Relaxed point defects in ZrTiGe2 (Pmn21)

Each is one defect in a periodic cell, named by the atoms that it adds and removes. Nearby atoms may have rearranged, and its site needn't be the most stable one. Unless it was free, the lattice is the bulk crystal's, which may come from another functional.

One Zr vacancy (Ge24Ti12Zr11), relaxed in r2SCAN+rVV10:
47
Lattice="3.8129 -6.8689 5.2669 7.6258 -13.7377 0 7.6258 6.8689 0" pbc="T T T"
Zr 11.434 -7.352 0.697
Zr 15.27 -7.379 0.689
Zr 3.814 -0.509 0.688
Zr 7.608 -0.509 0.687
Zr 11.44 -0.484 0.702
Ge 9.544 -12.242 0.811
Ge 5.809 -5.475 0.779
Ge 9.43 -5.476 0.778
Ge 13.353 -5.378 0.821
Ge 5.713 1.508 0.813
Ge 9.523 1.498 0.819
Ge 5.804 -8.922 1.748
Ge 9.432 -8.901 1.738
Ge 13.349 -9.002 1.812
Ge 1.95 -2.139 1.838
Ge 5.674 -2.136 1.833
Ge 9.531 -2.147 1.809
Ti 11.427 -10.768 1.935
Ti 3.817 -3.932 1.938
Ti 7.606 -3.9 1.942
Ti 11.44 -3.92 1.933
Ti 7.633 -10.824 1.964
Ti 7.632 2.948 1.973
Zr 9.529 -13.215 3.32
Zr 13.334 -13.216 3.317
Zr 5.713 -6.356 3.319
Zr 13.345 -6.354 3.333
Zr 9.536 -6.346 3.32
Zr 9.531 0.504 3.332
Ge 11.414 -8.357 3.42
Ge 7.625 -8.341 3.413
Ge 11.459 -1.503 3.424
Ge 15.258 -8.341 3.461
Ge 7.612 -1.47 3.453
Ge 11.434 -15.141 3.689
Ge 11.439 -18.455 4.445
Ge 11.433 -11.561 4.428
Ge 7.627 -4.709 4.425
Ge 11.436 -4.706 4.441
Ge 7.642 -11.572 4.481
Ge 15.226 -11.584 4.486
Ti 9.531 -16.695 4.562
Ti 13.349 -16.692 4.558
Ti 5.724 -9.794 4.571
Ti 9.522 -9.778 4.577
Ti 13.343 -9.779 4.574
Ti 9.522 -2.923 4.569

One Ti vacancy (Ge24Ti11Zr12), relaxed in r2SCAN+rVV10:
47
Lattice="3.8129 -6.8689 5.2669 7.6258 -13.7377 0 7.6258 6.8689 0" pbc="T T T"
Zr 7.611 -7.365 0.705
Zr 11.426 -7.372 0.696
Zr 15.254 -7.382 0.684
Zr 3.813 -0.479 0.693
Zr 7.636 -0.496 0.68
Zr 11.447 -0.517 0.703
Ge 5.683 -5.379 0.813
Ge 9.52 -5.389 0.82
Ge 13.396 -5.311 0.843
Ge 5.731 1.496 0.817
Ge 9.575 1.491 0.805
Ge 9.464 -12.16 0.856
Ge 13.347 -9.012 1.809
Ge 1.92 -2.136 1.82
Ge 5.714 -2.134 1.818
Ge 9.529 -2.147 1.811
Ti 11.443 -10.797 1.946
Ge 5.791 -9.138 1.855
Ge 9.451 -9.134 1.854
Ti 11.43 -3.934 1.938
Ti 3.817 -3.942 1.952
Ti 7.613 -3.938 1.955
Ti 7.643 2.937 1.951
Zr 9.532 -13.248 3.338
Zr 13.335 -13.233 3.332
Zr 13.345 -6.373 3.332
Zr 5.72 -6.347 3.342
Zr 9.527 -6.349 3.334
Zr 9.537 0.511 3.337
Ge 11.415 -8.347 3.417
Ge 15.243 -8.347 3.445
Ge 7.631 -1.478 3.444
Ge 11.458 -1.473 3.42
Ge 11.438 -15.222 3.469
Ge 7.623 -8.369 3.458
Ge 7.626 -11.514 4.286
Ge 11.427 -11.585 4.45
Ge 11.444 -4.712 4.439
Ge 11.437 -18.432 4.454
Ge 15.253 -11.609 4.467
Ge 7.617 -4.722 4.473
Ti 9.504 -16.666 4.561
Ti 13.366 -16.656 4.562
Ti 5.701 -9.79 4.609
Ti 9.544 -9.788 4.61
Ti 13.34 -9.804 4.573
Ti 9.535 -2.928 4.574

One Ge vacancy (Ge23Ti12Zr12), relaxed in r2SCAN+rVV10:
47
Lattice="3.8129 -6.8689 5.2669 7.6258 -13.7377 0 7.6258 6.8689 0" pbc="T T T"
Zr 7.621 -7.369 0.717
Zr 11.423 -7.398 0.699
Zr 15.267 -7.387 0.681
Zr 3.817 -0.517 0.668
Zr 7.615 -0.502 0.686
Zr 11.451 -0.531 0.692
Ge 9.537 -12.262 0.825
Ge 5.703 -5.38 0.808
Ge 9.54 -5.385 0.827
Ge 13.341 -5.405 0.812
Ge 5.711 1.49 0.825
Ge 9.551 1.482 0.795
Ge 13.352 -9.023 1.809
Ge 1.917 -2.151 1.826
Ge 5.717 -2.15 1.827
Ge 9.525 -2.153 1.807
Ti 7.623 -10.824 1.898
Ti 11.418 -10.775 1.925
Ti 3.816 -3.934 1.935
Ti 7.622 -3.949 1.939
Ti 11.456 -3.917 1.928
Ti 7.635 2.924 1.929
Ge 5.813 -8.972 1.951
Ge 9.432 -8.968 1.956
Zr 9.531 -13.247 3.338
Zr 13.331 -13.235 3.337
Zr 5.721 -6.387 3.336
Zr 9.538 -6.383 3.347
Zr 13.365 -6.377 3.332
Zr 9.527 0.503 3.322
Ge 11.445 -8.355 3.434
Ge 15.264 -8.368 3.448
Ge 7.615 -1.494 3.447
Ge 11.429 -1.492 3.43
Ge 11.443 -15.241 3.469
Ge 11.449 -18.455 4.429
Ge 11.425 -11.576 4.445
Ge 15.251 -11.588 4.441
Ge 7.63 -11.49 4.389
Ge 7.622 -4.764 4.432
Ge 11.443 -4.714 4.426
Ti 9.531 -16.671 4.633
Ti 13.364 -16.671 4.638
Ti 5.69 -9.781 4.573
Ti 9.551 -9.771 4.577
Ti 13.347 -9.806 4.575
Ti 9.514 -2.947 4.572
